Relaxed crystal structures

BaDyCuTe3 (Cmcm), relaxed in r2SCAN+rVV10:
{"group": "Cmcm", "cell": {"a": 4.401, "b": 14.789, "c": 11.328}, "sites": [["Ba", "4c", 0, 0.2506, 0.25], ["Dy", "4a", 0, 0, 0], ["Cu", "4c", 0, 0.5332, 0.25], ["Te", "4c", 0, 0.9306, 0.25], ["Te", "8f", 0, 0.3628, 0.5609]]}

Ba2Cu2ThTe5 (C2/m), relaxed in r2SCAN+rVV10:
{"group": "C2/m", "cell": {"a": 15.013, "b": 4.493, "c": 10.365, "beta": 115.53}, "sites": [["Ba", "4i", 0.8248, 0, 0.3046], ["Th", "2a", 0, 0, 0], ["Cu", "4i", 0.5492, 0, 0.2831], ["Te", "4i", 0.1501, 0, 0.3196], ["Te", "4i", 0.3764, 0, 0.0636], ["Te", "2d", 0, 0.5, 0.5]]}

Ba2Cu2ThTe5 (Cm), relaxed in r2SCAN+rVV10:
{"group": "Cm", "cell": {"a": 14.326, "b": 4.467, "c": 10.468, "beta": 114.43}, "sites": [["Th", "2a", 0.8248, 0, 0.3046], ["Ba", "2a", 0.1797, 0, 0.697], ["Ba", "2a", -0.0042, 0, -0.009], ["Cu", "2a", 0.5662, 0, 0.291], ["Cu", "2a", 0.4616, 0, 0.7164], ["Te", "2a", 0.1736, 0, 0.3306], ["Te", "2a", 0.8513, 0, 0.6445], ["Te", "2a", 0.3735, 0, 0.1107], ["Te", "2a", 0.6446, 0, 0.9287], ["Te", "2a", 0.4925, 0, 0.4837]]}

Cs2CuNbTe4 (C2), relaxed in r2SCAN+rVV10:
{"group": "C2", "cell": {"a": 8.209, "b": 13.336, "c": 6.114, "beta": 111.98}, "sites": [["Cs", "2a", 0, 0.357, 0], ["Cs", "2b", 0, 0.6351, 0.5], ["Nb", "2a", 0, -0.0038, 0], ["Cu", "2b", 0, -0.0017, 0.5], ["Te", "4c", 0.1968, 0.1098, 0.8488], ["Te", "4c", 0.8036, 0.8845, 0.6475]]}

BaYCuPo3 (Cmcm), relaxed in r2SCAN+rVV10:
{"group": "Cmcm", "cell": {"a": 4.514, "b": 15.063, "c": 11.631}, "sites": [["Ba", "4c", 0, 0.2471, 0.25], ["Y", "4a", 0, 0, 0], ["Cu", "4c", 0, 0.5353, 0.25], ["Po", "4c", 0, 0.9285, 0.25], ["Po", "8f", 0, 0.36, 0.5584]]}
